Relaxed structures from a DFT study of interstitial H in amorphous Ga-Zn oxide (Ga:Zn = 1:5)

They can include metastable forms and reference structures, such as a clean host or a free molecule. Learned potentials proposed many of the starting structures, and made any amorphous part.

A periodic cell (Ga12HO78Zn60, charge +1), relaxed in r2SCAN:
151
Lattice="12.4306 0 0 0 12.4306 0 0 0 12.4306" pbc="T T T"
O 6.316 6.465 0.12
O 4.769 3.232 0.256
Zn 5.021 5.172 0.72
Zn 5.852 1.688 0.782
Ga 7.609 7.581 0.767
Zn 0.376 1.573 0.938
Zn 3.151 2.46 0.94
O 9.166 6.624 0.868
O 5.626 10.49 0.866
Ga 4.019 11.376 0.98
Zn 10.119 2.974 1.135
Zn 0.544 7.126 1.145
O 0.908 9.066 1.17
Zn 10.141 12.018 1.296
O 4.192 0.751 1.428
O 10.032 9.984 1.546
O 11.866 0.193 1.917
O 1.632 2.712 2.049
O 4 7.973 2.172
Zn 11.718 9.4 2.218
O 11.208 4.223 2.264
Zn 10.351 6.021 2.264
O 7.291 8.517 2.35
O 8.465 12.021 2.322
Zn 5.407 9.292 2.443
Zn 0.706 4.359 2.514
O 1.747 6.025 2.536
Zn 2.358 9.045 2.461
O 4.681 5.013 2.563
O 3.353 10.71 2.561
O 6.32 1.937 2.745
O 11.66 7.405 2.659
Zn 8.454 10.134 2.743
O 9.1 2.575 2.849
Ga 3.582 6.422 3.016
Ga 7.975 1.117 3.132
Zn 4.679 0.966 3.252
Zn 5.607 3.642 3.48
Ga 12.223 12.366 3.692
O 9.111 6.037 3.807
Zn 7.971 7.561 3.916
O 12.01 10.492 3.935
Zn 2.052 2.295 3.956
Zn 8.686 4.133 3.983
Zn 0.558 6.953 3.986
Zn 11.097 2.824 4.053
O 1.466 0.491 4.245
O 1.84 8.345 4.309
O 0.579 3.537 4.421
Zn 3.629 10.929 4.427
O 10.89 0.914 4.541
O 3.927 2.905 4.485
O 5.579 9.989 4.47
O 8.743 9.306 4.692
O 4.098 6.557 4.811
O 4.776 0.105 4.902
O 7.68 0.428 4.937
O 6.965 3.9 4.877
Zn 10.508 9.754 4.878
O 10.2 4.011 5.35
Zn 10.297 5.951 5.371
Zn 5.299 8.226 5.387
Zn 0.905 9.658 5.394
Ga 6.298 11.541 5.403
Zn 3.995 4.64 5.506
O 12.268 6.178 5.648
O 6.963 7.221 5.577
Zn 9.581 0.431 5.826
O 2.442 10.759 5.891
Zn 4.483 1.742 6.034
Zn 7.446 2.28 5.991
Ga 0.685 4.494 5.971
Zn 2.684 7.217 6.042
Zn 6.629 5.399 6.106
Zn 1.694 0.124 6.163
O 2.344 5.153 6.392
O 11.609 9.475 6.439
Zn 8.347 8.218 6.595
O 9.135 2.037 6.934
O 9.886 7.076 6.908
O 2.842 1.48 6.959
O 0.033 0.061 7.102
O 5.96 2.158 7.099
Zn 11.873 7.656 7.116
O 4.404 8.357 7.093
Zn 10.505 3.409 7.183
O 1.557 8.281 7.198
O 6.352 11.284 7.196
O 4.988 5.003 7.259
O 0.115 3.489 7.424
Zn 3.025 9.716 7.409
Zn 11.32 11.089 7.396
O 9.488 11.682 7.538
H 8.184 4.044 7.641
O 7.925 4.978 7.658
Zn 0.091 1.581 8.21
Zn 3.256 4.904 8.189
O 7.664 8.843 8.312
Zn 7.911 10.767 8.251
Zn 9.621 5.918 8.454
Zn 5.653 8.278 8.499
Zn 9.477 1.012 8.558
Ga 3.276 1.487 8.703
Zn 6.258 5.043 8.796
Zn 5.281 11.57 8.821
Zn 6.286 1.917 8.929
O 10.51 4.293 8.939
Zn 0.074 4.937 8.919
O 3.528 10.747 8.923
O 11.996 6.949 8.963
Zn 1.501 7.707 9.041
O 1.971 5.83 9.207
O 4.759 0.863 9.501
O 1.6 1.15 9.473
O 11.064 1.458 9.532
O 3.189 3.268 9.511
O 6.328 6.785 9.572
O 8.004 1.339 9.72
Zn 7.957 7.874 10.015
O 6.29 3.602 10.064
O 6.925 11.176 10.125
O 9.535 6.716 10.285
Ga 1.638 2.718 10.525
O 4.942 8.871 10.532
Ga 3.345 9.818 10.502
Zn 10.91 3.162 10.648
O 0.393 3.977 10.639
O 1.842 8.8 10.566
Ga 11.343 7.309 10.663
Zn 4.524 3.813 10.846
Ga 7.893 0.03 11.075
Zn 11.172 0.287 11.126
Zn 7.761 2.859 11.115
Zn 1.828 5.761 11.148
Zn 5.068 6.999 11.109
Zn 1.846 12.371 11.116
O 11.164 9.009 11.185
O 0.189 11.566 11.416
O 3.749 5.589 11.552
Zn 6.265 9.96 11.571
Zn 0.493 9.718 11.746
O 9.492 11.753 11.711
O 9.294 3.727 11.834
Zn 9.124 5.557 11.762
O 0.154 6.487 11.827
O 7.891 8.81 11.775
O 3.191 11.151 11.793
O 1.935 1.721 12.031
Zn 9.648 9.751 12.049
O 7.383 1.305 12.283
O 11.208 1.947 12.317

A periodic cell (Ga12HO78Zn60, charge +1), relaxed in HSE06:
151
Lattice="12.4306 0 0 0 12.4306 0 0 0 12.4306" pbc="T T T"
O 6.311 6.465 0.132
O 4.761 3.231 0.264
Zn 5.007 5.173 0.727
Zn 5.853 1.695 0.785
Ga 7.605 7.577 0.769
Zn 0.372 1.566 0.942
Zn 3.15 2.429 0.938
O 9.148 6.609 0.867
O 5.618 10.487 0.868
Ga 4.017 11.37 0.982
Zn 10.119 2.991 1.126
Zn 0.545 7.138 1.136
O 0.907 9.072 1.163
Zn 10.132 12.013 1.303
O 4.202 0.74 1.43
O 10.034 9.986 1.542
O 11.858 0.192 1.926
O 1.632 2.708 2.047
O 3.994 7.973 2.18
Zn 11.722 9.407 2.218
O 11.207 4.231 2.254
Zn 10.348 6.03 2.26
O 7.29 8.511 2.346
O 8.46 12.023 2.332
Zn 5.409 9.284 2.436
Zn 0.705 4.352 2.508
O 1.748 6.024 2.53
Zn 2.357 9.051 2.459
O 4.685 5.026 2.573
O 11.66 7.41 2.646
O 3.346 10.717 2.561
O 6.329 1.94 2.743
Zn 8.463 10.129 2.745
O 9.1 2.575 2.849
Ga 3.577 6.425 3.02
Ga 7.981 1.119 3.134
Zn 4.704 0.963 3.249
Zn 5.606 3.643 3.481
Ga 12.216 12.363 3.696
O 9.116 6.041 3.805
Zn 7.975 7.566 3.918
O 12.006 10.492 3.937
Zn 2.041 2.297 3.955
Zn 8.69 4.138 3.981
Zn 0.558 6.954 3.968
Zn 11.096 2.821 4.057
O 1.449 0.499 4.252
O 1.832 8.345 4.308
O 0.576 3.545 4.418
Zn 3.647 10.921 4.428
O 10.888 0.909 4.545
O 3.93 2.909 4.484
O 5.585 9.991 4.478
O 8.756 9.306 4.681
O 4.087 6.558 4.811
O 4.785 0.1 4.896
O 7.676 0.429 4.934
O 6.969 3.906 4.873
Zn 10.519 9.74 4.898
O 10.202 4.011 5.347
Zn 10.304 5.948 5.364
Zn 5.302 8.223 5.4
Zn 0.911 9.663 5.395
Ga 6.299 11.543 5.408
Zn 3.983 4.647 5.51
O 12.273 6.179 5.637
O 6.964 7.219 5.575
Zn 9.572 0.442 5.832
O 2.449 10.76 5.887
Zn 4.478 1.734 6.027
Zn 7.44 2.283 5.994
Ga 0.679 4.497 5.966
Zn 2.675 7.218 6.039
Zn 6.633 5.396 6.11
Zn 1.693 0.121 6.164
O 2.333 5.152 6.393
O 11.617 9.481 6.452
Zn 8.344 8.2 6.602
O 9.133 2.044 6.937
O 9.891 7.073 6.901
O 2.846 1.476 6.964
O 0.04 0.051 7.114
O 5.953 2.158 7.093
Zn 11.878 7.655 7.111
O 4.409 8.359 7.1
Zn 10.508 3.411 7.179
O 1.561 8.287 7.202
O 6.357 11.291 7.196
O 4.986 5.004 7.26
O 0.114 3.49 7.413
Zn 3.031 9.719 7.405
Zn 11.328 11.084 7.431
O 9.495 11.68 7.544
H 8.195 4.057 7.651
O 7.929 4.984 7.663
Zn 0.097 1.572 8.215
Zn 3.243 4.891 8.184
O 7.667 8.844 8.313
Zn 7.909 10.768 8.253
Zn 9.635 5.925 8.458
Zn 5.651 8.283 8.515
Zn 9.472 1.015 8.557
Ga 3.276 1.494 8.703
Zn 6.264 5.05 8.793
Zn 5.283 11.575 8.826
Zn 6.279 1.927 8.925
O 10.517 4.299 8.93
Zn 0.075 4.931 8.92
O 3.542 10.733 8.928
O 11.991 6.95 8.959
Zn 1.495 7.703 9.039
O 1.968 5.83 9.204
O 4.756 0.868 9.491
O 1.608 1.154 9.474
O 11.061 1.46 9.526
O 3.187 3.266 9.519
O 6.327 6.786 9.579
O 7.997 1.331 9.715
Zn 7.956 7.875 10.02
O 6.288 3.608 10.061
O 6.925 11.177 10.134
O 9.539 6.719 10.286
Ga 1.642 2.71 10.527
O 4.936 8.867 10.542
Ga 3.346 9.816 10.505
Zn 10.917 3.159 10.646
O 0.404 3.971 10.639
O 1.844 8.807 10.555
Ga 11.345 7.313 10.656
Zn 4.527 3.809 10.855
Ga 7.892 0.031 11.072
Zn 11.169 0.292 11.127
Zn 7.761 2.849 11.106
Zn 1.825 5.752 11.139
Zn 5.073 6.994 11.12
Zn 1.846 12.366 11.117
O 11.159 9.01 11.169
O 0.188 11.568 11.4
O 3.748 5.584 11.553
Zn 6.264 9.954 11.575
Zn 0.489 9.72 11.731
O 9.487 11.759 11.707
O 9.292 3.729 11.818
Zn 9.121 5.558 11.758
O 0.151 6.493 11.819
O 7.89 8.805 11.781
O 3.194 11.147 11.795
O 1.93 1.716 12.028
Zn 9.65 9.754 12.048
O 7.369 1.302 12.269
O 11.209 1.949 12.32

A periodic cell (Ga12HO78Zn60, charge +1), relaxed in r2SCAN:
151
Lattice="12.4306 0 0 0 12.4306 0 0 0 12.4306" pbc="T T T"
O 4.772 3.175 0.227
Zn 5.108 5.119 0.668
Ga 7.725 7.605 0.749
Zn 5.866 1.65 0.796
O 9.283 6.66 0.76
O 5.533 10.394 0.846
Zn 0.357 1.601 0.94
Zn 3.161 2.365 0.912
Ga 3.932 11.292 0.98
Zn 0.509 7.136 1.112
O 0.845 9.078 1.123
Zn 10.011 2.955 1.166
Zn 10.084 11.976 1.35
O 4.211 0.678 1.393
O 9.968 9.964 1.557
O 11.844 0.18 1.841
O 3.854 7.891 1.936
O 1.632 2.723 1.996
Zn 10.337 5.999 2.21
Zn 11.675 9.388 2.201
O 11.189 4.176 2.258
O 7.284 8.463 2.3
Zn 5.334 9.105 2.345
O 8.397 12.016 2.317
Zn 2.317 9.07 2.444
Zn 0.688 4.36 2.466
O 4.755 5.045 2.502
O 1.7 6.007 2.488
O 11.629 7.397 2.636
O 3.181 10.798 2.574
O 6.252 1.877 2.771
O 9.013 2.585 2.81
Zn 8.368 10.136 2.803
Ga 3.543 6.39 2.908
Zn 4.726 0.682 3.21
Ga 7.933 1.117 3.161
Zn 5.557 3.602 3.474
Ga 12.261 12.378 3.625
O 9.09 6.005 3.754
Zn 2.053 2.337 3.915
Zn 8.601 4.125 3.942
Zn 7.927 7.522 3.889
O 12.011 10.518 3.909
Zn 11.109 2.893 4.014
Zn 0.513 6.94 3.961
O 1.485 0.538 4.185
O 5.345 9.633 4.196
O 1.792 8.328 4.274
O 0.59 3.586 4.401
O 10.968 0.986 4.452
O 3.86 3.036 4.48
Zn 3.832 10.756 4.461
O 4.006 6.542 4.721
O 8.772 9.217 4.654
Zn 10.516 9.729 4.815
O 7.865 0.493 4.934
O 6.899 3.962 4.872
O 4.829 0.134 4.977
O 10.124 3.97 5.347
Zn 5.218 8.154 5.334
Zn 10.226 5.918 5.357
Zn 0.916 9.648 5.397
Zn 3.952 4.732 5.486
O 12.203 6.175 5.627
O 6.938 7.237 5.563
Zn 9.658 0.549 5.732
Ga 0.682 4.538 5.95
O 2.501 10.72 5.852
Ga 6.419 0.089 5.981
Zn 4.419 1.941 5.969
Zn 2.617 7.245 5.988
Zn 1.795 0.08 6.055
Zn 6.629 5.466 6.129
O 2.309 5.216 6.429
O 11.586 9.407 6.393
Zn 7.695 2.982 6.463
Zn 8.358 8.184 6.556
O 2.845 1.507 6.942
O 6.153 1.788 6.888
O 0.104 0.005 7.001
O 9.263 1.974 7.004
O 9.814 6.947 6.963
Zn 11.754 7.604 7.139
O 4.371 8.254 7.09
Zn 10.509 3.43 7.191
O 4.975 4.797 7.247
O 1.526 8.308 7.188
Zn 11.369 11.052 7.32
O 6.36 11.344 7.333
O 0.113 3.506 7.402
Zn 3.05 9.685 7.398
O 7.896 4.71 7.509
O 9.521 11.564 7.499
Zn 0.234 1.577 8.005
Zn 3.277 4.928 8.198
Zn 7.932 10.691 8.231
O 7.641 8.801 8.28
Zn 9.414 5.639 8.435
Zn 9.41 0.786 8.509
Zn 5.658 8.19 8.45
Ga 3.266 1.479 8.693
Zn 6.385 4.951 8.723
Zn 6.318 1.847 8.856
Zn 0.112 4.925 8.926
O 11.97 6.879 8.973
Zn 1.44 7.693 9.004
O 3.529 10.668 8.959
Zn 5.27 11.492 8.959
O 10.554 4.138 9.075
O 1.996 5.831 9.227
O 4.772 0.866 9.44
O 1.577 1.139 9.432
O 11.101 1.401 9.366
H 10.809 2.344 9.37
O 3.173 3.239 9.525
O 6.372 6.7 9.508
O 8.028 1.265 9.707
O 6.307 3.502 10.001
Zn 8.003 7.85 9.954
O 9.439 6.541 10.245
O 6.908 11.131 10.185
Ga 1.637 2.672 10.534
O 4.941 8.775 10.534
Ga 3.327 9.708 10.524
O 1.813 8.708 10.583
O 0.457 3.994 10.679
Ga 11.225 7.174 10.67
Zn 4.554 3.751 10.814
Zn 10.987 3.623 11.039
Zn 7.807 2.799 11.064
Zn 5.163 6.904 11.056
O 11.094 8.906 11.138
Zn 1.793 12.289 11.067
Ga 7.88 12.414 11.104
Zn 11.159 0.357 11.201
Zn 1.882 5.831 11.163
O 0.102 11.511 11.216
O 3.829 5.561 11.537
Zn 6.235 9.894 11.585
O 7.897 8.793 11.723
Zn 0.413 9.667 11.676
O 9.508 11.762 11.716
Zn 8.566 5.571 11.765
O 0.123 6.424 11.816
O 3.139 11.089 11.766
O 9.203 3.8 11.909
O 1.901 1.63 12.015
Zn 9.659 9.744 12.043
O 7.395 1.296 12.274
O 11.196 2.045 12.275
O 6.615 6.259 12.41

A periodic cell (Ga12HO78Zn60, charge +1), relaxed in HSE06:
151
Lattice="12.4306 0 0 0 12.4306 0 0 0 12.4306" pbc="T T T"
O 4.765 3.172 0.231
Zn 5.096 5.117 0.673
Zn 5.867 1.657 0.796
O 9.271 6.657 0.767
Ga 7.719 7.601 0.75
O 5.529 10.388 0.846
Zn 0.356 1.594 0.943
Zn 3.161 2.334 0.911
Ga 3.935 11.285 0.976
Zn 0.507 7.151 1.103
O 0.843 9.088 1.118
Zn 10.008 2.973 1.16
O 4.222 0.665 1.39
Zn 10.078 11.969 1.352
O 9.969 9.965 1.552
O 11.841 0.175 1.845
O 3.848 7.885 1.94
O 1.635 2.716 1.995
Zn 10.337 6.01 2.214
Zn 11.68 9.398 2.204
O 11.191 4.181 2.253
O 7.282 8.457 2.296
Zn 5.329 9.102 2.348
O 8.398 12.019 2.329
Zn 2.318 9.073 2.439
Zn 0.694 4.352 2.46
O 4.747 5.047 2.506
O 1.698 6.007 2.482
O 11.631 7.403 2.625
O 3.192 10.797 2.571
O 6.26 1.876 2.768
O 9.007 2.59 2.803
Zn 8.374 10.131 2.801
Ga 3.537 6.39 2.91
Zn 4.763 0.662 3.201
Ga 7.94 1.122 3.162
Zn 5.551 3.6 3.479
Ga 12.257 12.377 3.627
O 9.093 6.011 3.755
Zn 2.045 2.338 3.915
Zn 8.606 4.132 3.939
Zn 0.515 6.943 3.945
Zn 7.932 7.531 3.891
O 12.002 10.521 3.913
Zn 11.116 2.902 4.011
O 1.472 0.541 4.191
O 5.335 9.618 4.2
O 1.786 8.33 4.275
O 10.972 0.992 4.447
O 0.594 3.597 4.399
O 3.862 3.035 4.488
Zn 3.833 10.751 4.465
O 8.782 9.221 4.648
O 3.995 6.536 4.718
Zn 10.525 9.725 4.844
O 7.866 0.501 4.933
O 6.904 3.967 4.865
O 4.85 0.125 4.972
O 10.126 3.972 5.343
Zn 5.219 8.141 5.339
Zn 10.229 5.917 5.355
Zn 0.921 9.646 5.407
Zn 3.938 4.733 5.493
O 12.205 6.178 5.617
O 6.941 7.233 5.561
Zn 9.658 0.574 5.726
Ga 0.676 4.544 5.946
O 2.502 10.723 5.856
Ga 6.43 0.095 5.985
Zn 4.414 1.914 5.957
Zn 2.613 7.247 5.989
Zn 1.782 0.076 6.058
Zn 6.633 5.463 6.127
O 2.298 5.218 6.431
O 11.593 9.416 6.413
Zn 7.688 2.988 6.464
Zn 8.351 8.172 6.563
O 2.849 1.499 6.946
O 6.153 1.789 6.886
O 0.096 0.004 7.01
O 9.26 1.982 7.002
O 9.815 6.944 6.96
Zn 11.752 7.603 7.135
O 4.374 8.253 7.093
Zn 10.512 3.43 7.183
O 4.97 4.809 7.246
O 1.531 8.313 7.192
O 6.373 11.362 7.341
O 0.11 3.51 7.392
Zn 3.056 9.686 7.398
Zn 11.374 11.046 7.37
O 7.894 4.713 7.512
O 9.53 11.563 7.532
Zn 0.237 1.574 8.01
Zn 3.263 4.917 8.193
Zn 7.932 10.691 8.243
O 7.642 8.802 8.283
Zn 9.417 5.642 8.441
Zn 9.416 0.802 8.506
Zn 5.655 8.19 8.46
Ga 3.263 1.486 8.691
Zn 6.38 4.95 8.718
Zn 6.315 1.844 8.858
Zn 0.11 4.922 8.93
O 11.965 6.878 8.97
Zn 1.433 7.688 9.003
O 3.545 10.654 8.963
Zn 5.272 11.501 8.961
O 10.559 4.135 9.069
O 1.991 5.83 9.225
H 10.812 2.371 9.343
O 4.764 0.871 9.432
O 1.582 1.146 9.432
O 11.098 1.43 9.362
O 3.172 3.237 9.531
O 6.37 6.697 9.51
O 8.026 1.255 9.704
O 6.306 3.502 9.996
Zn 7.998 7.846 9.958
O 9.443 6.544 10.248
O 6.905 11.133 10.198
Ga 1.64 2.668 10.535
O 4.935 8.768 10.545
Ga 3.329 9.705 10.526
O 1.813 8.72 10.568
O 0.465 3.989 10.681
Ga 11.227 7.179 10.663
Zn 4.559 3.743 10.82
Zn 10.992 3.609 11.036
Zn 7.806 2.787 11.056
Zn 5.171 6.898 11.064
O 11.089 8.907 11.125
Zn 1.795 12.286 11.068
Ga 7.882 12.414 11.102
Zn 11.156 0.361 11.197
Zn 1.88 5.819 11.155
O 0.101 11.518 11.198
O 3.832 5.554 11.536
Zn 6.234 9.886 11.587
O 7.895 8.786 11.727
Zn 0.411 9.671 11.66
O 9.507 11.766 11.712
Zn 8.577 5.573 11.771
O 0.12 6.43 11.808
O 3.139 11.082 11.767
O 9.2 3.798 11.897
O 1.898 1.628 12.01
Zn 9.659 9.743 12.042
O 7.384 1.29 12.262
O 11.198 2.044 12.28
O 6.613 6.257 12.418

A periodic cell (Ga12HO78Zn60, charge -1), relaxed in r2SCAN:
151
Lattice="12.4306 0 0 0 12.4306 0 0 0 12.4306" pbc="T T T"
O 4.688 3.22 0.23
O 11.014 1.36 0.33
O 6.147 6.779 0.341
Zn 5.109 5.178 0.688
O 9.171 6.47 0.726
Ga 7.731 7.587 0.724
Zn 5.812 1.7 0.773
O 5.526 10.368 0.837
Zn 3.111 2.375 0.92
Zn 0.412 1.339 1.045
Ga 3.928 11.262 0.998
Zn 10.089 2.928 1.055
Zn 0.251 7.238 1.14
O 0.909 9.087 1.138
Zn 10.189 12.23 1.258
O 4.196 0.667 1.382
O 10.172 10.171 1.492
O 1.596 2.637 2.046
O 3.86 7.879 2.018
Zn 12.039 10.161 2.044
O 12.245 12.194 2.019
O 11.21 4.119 2.203
Zn 10.291 5.916 2.191
O 7.458 8.581 2.271
Zn 5.43 9.019 2.296
O 8.508 12.093 2.26
Zn 0.703 4.343 2.431
O 4.678 4.968 2.513
Zn 2.351 9.023 2.509
O 1.705 5.974 2.556
O 3.125 10.812 2.579
O 11.545 7.288 2.676
Zn 8.567 10.203 2.695
O 6.25 1.878 2.754
O 9.009 2.627 2.773
Ga 3.529 6.35 2.938
Ga 7.955 1.146 3.126
Zn 4.733 0.672 3.193
Zn 5.545 3.588 3.49
O 9.034 6.006 3.727
Ga 12.389 12.397 3.846
Zn 11.079 2.916 3.93
Zn 8.549 4.13 3.916
Zn 0.479 6.927 3.943
Zn 7.976 7.599 3.869
Zn 2.058 2.387 3.977
O 5.331 9.617 4.14
O 12.144 10.529 4.092
O 1.776 8.294 4.32
O 1.586 0.594 4.372
O 10.976 1.003 4.421
O 0.567 3.612 4.394
Zn 3.838 10.764 4.438
O 3.868 3.038 4.526
O 4.042 6.53 4.746
O 8.851 9.256 4.659
Zn 10.624 9.653 4.78
O 7.888 0.471 4.889
O 6.867 3.99 4.887
O 4.863 0.122 4.956
O 10.105 3.985 5.272
Zn 10.212 5.93 5.3
Zn 5.224 8.176 5.324
Zn 3.956 4.724 5.527
O 6.961 7.292 5.531
Zn 0.963 9.617 5.516
Zn 9.661 0.563 5.737
O 12.18 6.174 5.665
Zn 2.604 7.22 5.944
O 2.559 10.73 5.88
Ga 6.459 0.079 5.961
Zn 4.438 1.903 5.973
Ga 0.665 4.526 5.965
Zn 6.599 5.532 6.113
Zn 1.844 0.069 6.229
O 2.289 5.226 6.435
Zn 7.693 3.034 6.493
Zn 8.353 8.307 6.519
O 11.58 9.386 6.477
O 6.186 1.775 6.855
O 9.748 6.989 6.881
O 0.081 0.001 7.039
O 2.91 1.509 7.004
O 9.27 2.011 6.969
Zn 10.573 3.428 7.085
Zn 11.653 7.573 7.147
O 4.491 8.288 7.118
O 1.631 8.345 7.174
O 4.931 4.855 7.276
Zn 11.309 11.056 7.334
O 6.36 11.328 7.313
O 0.168 3.432 7.386
Zn 3.163 9.678 7.39
O 7.808 4.768 7.498
O 9.505 11.673 7.538
Zn 0.104 1.532 8.154
Zn 3.228 4.916 8.224
Zn 9.321 5.73 8.349
O 7.729 8.847 8.309
Zn 7.943 10.77 8.301
Zn 5.754 8.245 8.494
Zn 9.493 0.956 8.573
Ga 3.256 1.506 8.764
Zn 6.288 1.847 8.826
O 10.562 4.348 8.777
Zn 6.329 5.005 8.757
Zn 0.106 4.929 8.945
Zn 1.443 7.69 8.936
Zn 5.244 11.497 8.934
O 11.992 6.953 8.962
O 3.469 10.711 8.964
O 1.945 5.814 9.261
O 4.763 0.853 9.464
O 1.579 1.093 9.469
O 11.105 1.398 9.538
O 3.088 3.249 9.578
O 6.42 6.739 9.58
O 7.994 1.374 9.674
O 6.141 3.48 9.888
Zn 8.073 7.85 9.987
O 6.872 11.182 10.152
O 9.471 6.503 10.252
Zn 10.799 3.174 10.37
O 5.003 8.874 10.459
Ga 3.356 9.72 10.512
Ga 1.542 2.664 10.56
O 0.22 3.822 10.595
O 1.937 8.557 10.615
Ga 11.234 7.137 10.66
Zn 4.491 3.845 10.82
Ga 7.86 0.077 11.025
Zn 11.152 0.179 11.078
Zn 5.18 7.035 11.113
Zn 1.801 12.273 11.063
Zn 7.643 2.974 11.162
Zn 1.992 6.191 11.19
O 11.122 8.862 11.168
O 0.16 11.398 11.266
O 3.837 5.654 11.509
O 9.438 11.698 11.496
Zn 0.477 9.552 11.644
Zn 6.308 9.927 11.587
O 9.514 3.527 11.716
Zn 8.724 5.312 11.694
O 7.967 8.813 11.725
O 0.174 6.484 11.819
O 3.133 11.06 11.78
H 7.218 4.59 11.872
O 1.837 1.611 12.043
Zn 9.711 9.805 12.037
O 7.328 1.341 12.233

A periodic cell (Ga12HO78Zn60, charge -1), relaxed in HSE06:
151
Lattice="12.4306 0 0 0 12.4306 0 0 0 12.4306" pbc="T T T"
O 4.679 3.218 0.246
O 11.01 1.353 0.334
O 6.159 6.775 0.332
Zn 5.102 5.186 0.697
O 9.171 6.473 0.724
Ga 7.731 7.584 0.726
Zn 5.813 1.706 0.777
O 5.517 10.36 0.838
Zn 3.111 2.336 0.919
Zn 0.407 1.342 1.049
Zn 0.087 7.339 1.041
Ga 3.924 11.25 0.993
Zn 10.088 2.923 1.053
O 0.885 9.112 1.124
Zn 10.178 12.232 1.266
O 4.207 0.647 1.381
O 10.175 10.177 1.49
O 3.861 7.852 2.028
O 12.236 12.215 2.04
O 1.603 2.619 2.05
Zn 12.045 10.204 2.052
O 11.216 4.103 2.202
Zn 10.281 5.887 2.19
O 7.458 8.573 2.267
Zn 5.421 9.014 2.299
O 8.504 12.092 2.273
Zn 0.711 4.323 2.44
O 4.751 4.994 2.535
Zn 2.347 8.992 2.483
O 3.124 10.788 2.565
O 1.766 5.893 2.659
O 11.548 7.254 2.651
Zn 8.571 10.195 2.699
O 6.26 1.869 2.754
O 9.004 2.625 2.775
Ga 3.56 6.332 2.968
Ga 7.963 1.144 3.135
Zn 4.772 0.648 3.183
Zn 5.554 3.575 3.502
O 9.036 6.003 3.722
Zn 11.079 2.911 3.941
Zn 8.553 4.128 3.926
Zn 0.51 6.899 3.89
Zn 7.983 7.6 3.868
Ga 12.382 12.402 3.866
Zn 2.056 2.383 3.982
O 5.322 9.609 4.142
O 12.139 10.538 4.097
O 1.766 8.296 4.309
O 1.576 0.595 4.385
O 10.969 0.997 4.435
O 0.557 3.589 4.407
Zn 3.828 10.752 4.429
O 3.872 3.042 4.532
O 8.862 9.261 4.645
O 4.058 6.531 4.771
Zn 10.633 9.652 4.808
O 7.883 0.473 4.895
O 6.875 3.986 4.894
O 4.875 0.114 4.952
O 10.107 3.987 5.275
Zn 10.223 5.929 5.285
Zn 5.235 8.176 5.338
Zn 3.944 4.724 5.541
O 6.971 7.29 5.529
Zn 0.972 9.619 5.508
O 12.188 6.174 5.637
Zn 9.651 0.568 5.751
Zn 2.585 7.216 5.922
O 2.56 10.733 5.881
Ga 6.458 0.084 5.968
Zn 4.434 1.884 5.962
Ga 0.658 4.526 5.956
Zn 6.6 5.53 6.112
Zn 1.841 0.068 6.238
O 2.276 5.225 6.435
Zn 7.685 3.037 6.504
Zn 8.352 8.297 6.52
O 11.592 9.398 6.49
O 6.18 1.774 6.858
O 9.756 6.989 6.863
O 2.916 1.51 7.008
O 9.268 2.019 6.976
O 0.085 0 7.057
Zn 10.571 3.432 7.088
Zn 11.661 7.569 7.117
O 4.511 8.313 7.127
O 1.644 8.348 7.169
O 4.925 4.864 7.281
O 6.367 11.345 7.323
O 0.162 3.443 7.382
Zn 3.169 9.681 7.386
Zn 11.322 11.054 7.377
O 7.804 4.775 7.503
O 9.515 11.671 7.552
Zn 0.105 1.535 8.16
Zn 3.213 4.912 8.22
Zn 9.324 5.737 8.336
O 7.739 8.853 8.308
Zn 7.941 10.774 8.306
Zn 5.759 8.256 8.507
Zn 9.491 0.962 8.574
Ga 3.255 1.523 8.762
Zn 6.282 1.849 8.834
O 10.565 4.362 8.775
Zn 6.324 5.007 8.756
Zn 0.107 4.931 8.944
O 11.991 6.965 8.937
Zn 1.442 7.689 8.926
Zn 5.243 11.509 8.941
O 3.477 10.704 8.968
O 1.942 5.821 9.263
O 4.752 0.861 9.462
O 1.586 1.108 9.467
O 11.1 1.411 9.537
O 3.087 3.254 9.587
O 6.419 6.742 9.578
O 7.987 1.363 9.67
O 6.136 3.484 9.889
Zn 8.063 7.854 9.992
O 9.471 6.517 10.236
O 6.864 11.185 10.165
Zn 10.805 3.19 10.365
O 4.996 8.87 10.47
Ga 3.359 9.719 10.51
Ga 1.544 2.665 10.561
O 0.229 3.824 10.594
Ga 11.225 7.151 10.618
O 1.936 8.567 10.601
Zn 4.493 3.835 10.837
Ga 7.855 0.079 11.023
Zn 11.142 0.189 11.078
Zn 5.185 7.026 11.115
Zn 1.805 12.277 11.053
Zn 7.644 2.97 11.162
Zn 1.989 6.196 11.186
O 11.124 8.857 11.181
O 0.158 11.412 11.225
O 3.835 5.651 11.517
O 9.431 11.701 11.485
Zn 0.482 9.576 11.612
Zn 6.306 9.918 11.591
O 9.515 3.53 11.714
Zn 8.74 5.318 11.689
O 7.969 8.812 11.731
H 7.211 4.606 11.843
O 0.148 6.49 11.783
O 3.125 11.053 11.779
O 1.828 1.611 12.037
Zn 9.708 9.813 12.037
O 7.316 1.338 12.223
